Relaxed point defects in CaPt2Zn4 (P42/mnm)

Each is one defect in a periodic cell, named by the atoms that it adds and removes. Nearby atoms may have rearranged, and its site needn't be the most stable one. Unless it was free, the lattice is the bulk crystal's, which may come from another functional.

One Zn vacancy (Ca8Pt16Zn31), relaxed in PBEsol:
55
Lattice="-7.4643 -7.4643 0 0 7.4643 8.3632 -14.9287 14.9287 16.7263" pbc="T T T"
Pt -8.98 -5.656 1.979
Zn -2.516 -0.603 1.955
Zn -2.933 1.002 4.025
Pt -5.304 1.964 4.102
Zn -1.19 3.056 4.222
Zn -6.602 2.825 6.157
Ca -3.639 3.782 6.284
Zn -9.981 -0.603 6.408
Pt -8.98 1.808 6.384
Ca -7.387 0.096 8.363
Zn -10.53 1.207 8.363
Pt -5.43 2.33 8.363
Zn -8.001 3.223 8.363
Pt -9.593 5.25 8.363
Zn -4.402 6.186 8.363
Ca -7.536 7.288 8.363
Pt -5.921 5.6 10.347
Zn -4.968 8.03 10.312
Ca -11.276 3.649 10.427
Zn -10.244 6.661 10.425
Zn -14.306 2.546 10.511
Zn -8.329 4.744 10.538
Pt -9.207 9.017 10.492
Zn -13.753 4.396 12.483
Ca -7.475 7.45 12.534
Zn -8.654 10.52 12.505
Pt -9.653 5.478 12.615
Ca -14.939 7.45 12.555
Pt -12.768 9.428 12.624
Zn -12.021 6.455 12.699
Zn -10.397 8.467 12.701
Pt -16.671 9.017 14.597
Zn -14.306 10.01 14.579
Zn -8.329 12.208 14.551
Zn -17.709 6.661 14.665
Ca -11.276 11.113 14.662
Pt -5.921 13.064 14.743
Zn -12.432 8.03 14.778
Zn -18.016 8.668 16.726
Pt -12.997 9.588 16.726
Zn -15.917 10.345 16.726
Zn -13.94 12.008 16.726
Pt -16.856 12.769 16.726
Zn -11.91 13.784 16.726
Ca -18.568 11.246 18.805
Zn -12.261 15.766 18.75
Zn -21.531 10.29 18.933
Zn -15.564 12.363 18.887
Pt -13.2 13.363 18.854
Pt -17.118 12.942 20.838
Zn -19.486 13.919 20.754
Zn -21.217 11.86 20.97
Zn -15.564 19.827 22.929
Pt -20.664 13.363 22.962
Zn -19.725 15.766 23.066
